Relaxed surfaces of BiSrCoO6Ti (P4mm)

Miller indices refer to the conventional cell with roughly a = 5.3 Å, c = 9.3 Å. A slab's termination, or an adsorbate's site, needn't be the most stable one. Unless it was free, the lattice is the bulk crystal's, which may come from another functional.

A (111) slab (8 Bi, 8 Co, 48 O, 8 Sr and 8 Ti atoms, net moment 0.5 μB), relaxed in r2SCAN with the first 32 atoms held:
80
Lattice="7.6151 0 0 3.8076 9.7321 0 0 0 29.4255" pbc="T T F"
O 1.904 2.021 12.17
O 5.711 2.021 12.17
Sr 7.615 7.418 12.396
Bi 3.808 7.748 12.536
O 7.615 3.914 12.915
O 3.808 3.871 13.016
O 5.648 8.875 13.015
O 9.583 8.875 13.015
Ti 1.904 4.327 13.15
Ti 5.711 4.327 13.15
O 5.711 5.918 13.827
O 9.519 5.918 13.827
Sr 7.615 1.501 14.017
Bi 3.808 1.893 14.184
O 1.959 3.148 14.717
O 5.656 3.148 14.717
O 3.808 8.155 14.708
O 7.615 8.105 14.825
Co 5.711 8.628 14.978
Co 9.519 8.628 14.978
O 1.904 0.531 15.674
O 5.711 0.531 15.674
Sr 3.808 5.929 15.9
Bi 7.615 6.259 16.04
O 3.808 2.425 16.419
O 7.615 2.381 16.52
O 5.775 7.385 16.519
O 9.455 7.385 16.519
Ti 1.904 2.838 16.654
Ti 5.711 2.838 16.654
O 1.904 4.429 17.331
O 5.711 4.429 17.331
O 7.633 1.512 7.665
O 3.793 1.562 8.017
Co 1.724 1.898 8.149
Co 5.816 1.886 8.136
O 1.785 3.52 8.96
O 5.835 3.556 8.954
Sr 3.808 8.729 9.037
Bi 7.611 9.28 8.996
O 3.797 5.63 9.067
O 1.884 0.535 9.485
O 5.731 0.517 9.475
O 7.626 5.42 9.529
Ti 5.616 5.661 9.638
Ti 9.599 5.683 9.671
O 5.764 7.402 9.911
O 9.478 7.413 9.988
Bi 7.586 3.401 10.36
Sr 3.803 3.011 10.505
O 7.61 9.634 11.112
O 2.06 4.855 11.263
O 5.568 4.865 11.257
O 3.81 9.585 11.327
Co 1.892 0.404 11.482
Co 5.722 0.401 11.476
Sr 3.808 0.07 17.51
Bi 7.615 0.45 17.697
O 1.839 1.649 18.192
O 5.777 1.65 18.192
O 3.808 6.583 18.233
O 7.614 6.616 18.265
Co 5.702 7.106 18.485
Co 9.528 7.108 18.486
O 5.744 8.76 19.088
O 9.484 8.761 19.091
Bi 3.807 4.849 19.586
Sr 7.617 4.607 19.803
O 7.615 0.933 19.906
O 3.808 0.978 19.882
Ti 1.887 1.454 20.202
Ti 5.729 1.454 20.202
O 5.462 6.104 20.162
O 9.77 6.102 20.164
O 1.811 3.091 20.672
O 5.806 3.091 20.671
Sr 3.808 8.401 20.912
Bi 7.616 8.882 21.025
O 2.018 0.15 21.636
O 5.598 0.152 21.637

A (111) slab (8 Bi, 8 Co, 48 O, 8 Sr and 8 Ti atoms), relaxed in r2SCAN with the first 27 atoms held:
80
Lattice="7.6151 0 0 3.8076 9.7321 0 0 0 29.2254" pbc="T T F"
Co 1.904 0.385 12.165
Co 5.711 0.385 12.165
O 1.904 2.021 12.86
O 5.711 2.021 12.86
Sr 7.615 7.418 13.086
Bi 3.808 7.748 13.227
O 7.615 3.914 13.605
O 3.808 3.871 13.707
O 5.648 8.875 13.705
O 9.583 8.875 13.705
Ti 1.904 4.327 13.841
Ti 5.711 4.327 13.841
O 5.711 5.918 14.517
O 9.519 5.918 14.517
Sr 7.615 1.501 14.708
Bi 3.808 1.893 14.875
O 1.959 3.148 15.408
O 5.656 3.148 15.408
O 3.808 8.155 15.399
O 7.615 8.105 15.516
Co 5.711 8.628 15.669
Co 9.519 8.628 15.669
O 1.904 0.531 16.364
O 5.711 0.531 16.364
Sr 3.808 5.929 16.59
Bi 7.615 6.259 16.731
O 3.808 2.425 17.109
Sr 7.638 4.566 7.973
Bi 3.834 4.924 8.106
O 7.669 2.041 8.305
O 9.67 6.339 8.486
O 5.537 6.379 8.487
O 3.781 1.476 8.658
Co 1.823 1.905 8.847
Co 5.797 1.904 8.837
O 5.486 3.76 9.048
O 2.165 3.727 9.092
Sr 3.812 8.581 9.749
Bi 7.622 9.277 9.675
O 1.814 0.493 10.109
O 5.786 0.456 10.082
O 7.618 5.36 10.179
O 3.812 5.54 10.267
Ti 5.746 5.904 10.312
Ti 9.494 5.902 10.313
O 5.795 7.457 11.101
O 9.438 7.461 11.093
Sr 3.812 3.105 11.24
Bi 7.616 3.356 11.494
O 3.806 0 11.77
O 1.816 4.598 11.872
O 5.8 4.598 11.869
O 3.807 9.598 12.027
O 7.624 2.598 17.213
O 5.787 7.374 17.206
O 9.434 7.373 17.208
Ti 1.881 2.859 17.385
Ti 5.75 2.876 17.387
O 5.602 4.489 18.031
O 2.075 4.456 18.083
Sr 3.81 0.044 18.27
Bi 7.624 0.123 18.737
O 1.954 1.721 18.927
O 5.671 1.759 18.942
O 3.799 6.702 18.899
O 7.601 6.761 18.941
Co 5.7 7.126 19.244
Co 9.533 7.182 19.195
O 5.591 8.867 19.644
O 9.632 8.896 19.646
Bi 3.719 4.833 20.121
Sr 7.59 4.582 20.387
O 5.559 5.998 20.63
O 9.624 5.978 20.606
O 7.63 1.011 20.728
Ti 1.994 1.531 20.758
Ti 5.635 1.521 20.769
O 3.803 1.018 20.94
O 1.897 3.146 21.277
O 5.763 3.098 21.355

A (112) slab (8 Bi, 8 Co, 48 O, 8 Sr and 8 Ti atoms, net moment 2 μB), relaxed in r2SCAN with the first 32 atoms held:
80
Lattice="7.6151 0 0 0 11.7561 0 0 0 27.0031" pbc="T T F"
O 0 1.408 11.876
O 3.808 1.337 11.96
O 3.808 7.306 12.049
O 0 7.388 11.952
Ti 1.904 1.732 12.224
Ti 5.711 1.732 12.224
Sr 0 10.532 12.21
Sr 0 4.908 12.425
Co 1.904 7.759 12.35
Co 5.711 7.759 12.35
Bi 3.808 10.857 12.486
Bi 3.808 5.181 12.658
O 1.904 3.05 13.344
O 5.711 3.05 13.344
O 1.959 0.14 13.369
O 5.656 0.14 13.369
O 1.967 6.114 13.45
O 5.648 6.114 13.45
O 1.904 9.113 13.502
O 5.711 9.113 13.502
O 3.808 10.698 14.777
O 0 4.839 14.949
O 3.808 4.922 14.852
O 0 10.627 14.861
Sr 3.808 8.066 15.111
Ti 1.904 11.022 15.125
Ti 5.711 11.022 15.125
Sr 3.808 2.441 15.326
Co 1.904 5.292 15.251
Co 5.711 5.292 15.251
Bi 0 8.39 15.386
Bi 0 2.715 15.558
O 1.899 2.194 8.141
O 3.959 3.98 8.706
O 7.405 3.755 8.777
O 3.705 10.09 9.015
Ti 2.073 3.914 9.063
O 0.055 9.861 9.271
Sr 3.862 1.161 9.401
Bi 0.312 1.492 9.417
Ti 5.721 4.106 9.431
O 1.849 5.641 9.514
Co 1.966 10.151 9.522
Sr 3.794 7.202 9.613
Co 5.607 10.132 9.573
Bi 0.008 7.62 9.753
O 1.828 0.093 10.362
O 5.792 5.599 10.367
O 5.611 2.681 10.528
O 5.726 8.441 10.474
O 1.901 8.488 10.509
O 1.82 2.94 10.62
O 5.604 11.587 10.657
O 5.744 9.417 16.144
O 1.955 0.582 16.243
O 1.84 9.406 16.17
O 5.785 3.576 16.289
O 1.825 6.668 16.319
O 5.469 0.504 16.379
O 1.87 3.637 16.371
O 5.625 6.575 16.473
O 3.846 8.396 17.61
O 7.584 8.39 17.641
O 3.752 2.537 17.746
O 0.153 2.58 17.781
Co 1.985 2.712 17.999
Ti 1.948 8.713 18.09
Ti 5.702 8.821 18.053
Co 5.702 3.056 18.22
Sr 7.604 5.997 18.34
Bi 4.194 0.303 18.365
Bi 4.012 6.259 18.379
Sr 0.176 0.137 18.652
O 5.718 10.398 18.837
O 5.687 4.584 18.998
O 1.892 10.164 18.992
O 2.05 7.146 19.124
O 5.718 1.42 19.156
O 5.604 7.369 19.227
O 1.982 1.715 19.332

A (001) slab (4 Bi, 4 Co, 24 O, 4 Sr and 4 Ti atoms), relaxed in r2SCAN with the first 21 atoms held:
40
Lattice="5.3847 0 0 0 5.3847 0 0 0 32.9541" pbc="T T F"
Bi 2.692 2.692 11.913
O 1.385 1.385 13.276
O 3.999 1.385 13.276
O 1.385 3.999 13.276
O 3.999 3.999 13.276
Ti 2.692 0 13.748
Ti 0 2.692 13.748
O 2.692 0 15.477
O 0 2.692 15.477
Sr 2.692 2.692 16.298
Bi 0 0 16.656
O 1.301 1.301 17.88
O 4.084 1.301 17.88
O 1.301 4.084 17.88
O 4.084 4.084 17.88
Co 2.692 0 18.421
Co 0 2.692 18.421
O 2.692 0 20.198
O 0 2.692 20.198
Sr 0 0 20.443
Bi 2.692 2.692 20.869
Bi 0 0 7.859
O 1.284 1.284 9.005
O 4.101 1.284 9.005
O 1.284 4.101 9.005
O 4.101 4.101 9.005
Co 2.692 0 9.5
Co 0 2.692 9.499
O 2.692 0 11.284
O 0 2.692 11.284
Sr 0 0 11.469
O 1.407 1.407 22.307
O 3.977 1.407 22.307
O 1.407 3.977 22.307
O 3.977 3.977 22.307
Ti 2.692 0 22.718
Ti 0 2.692 22.718
O 2.692 0 24.445
O 0 2.692 24.445
Sr 2.692 2.692 24.538
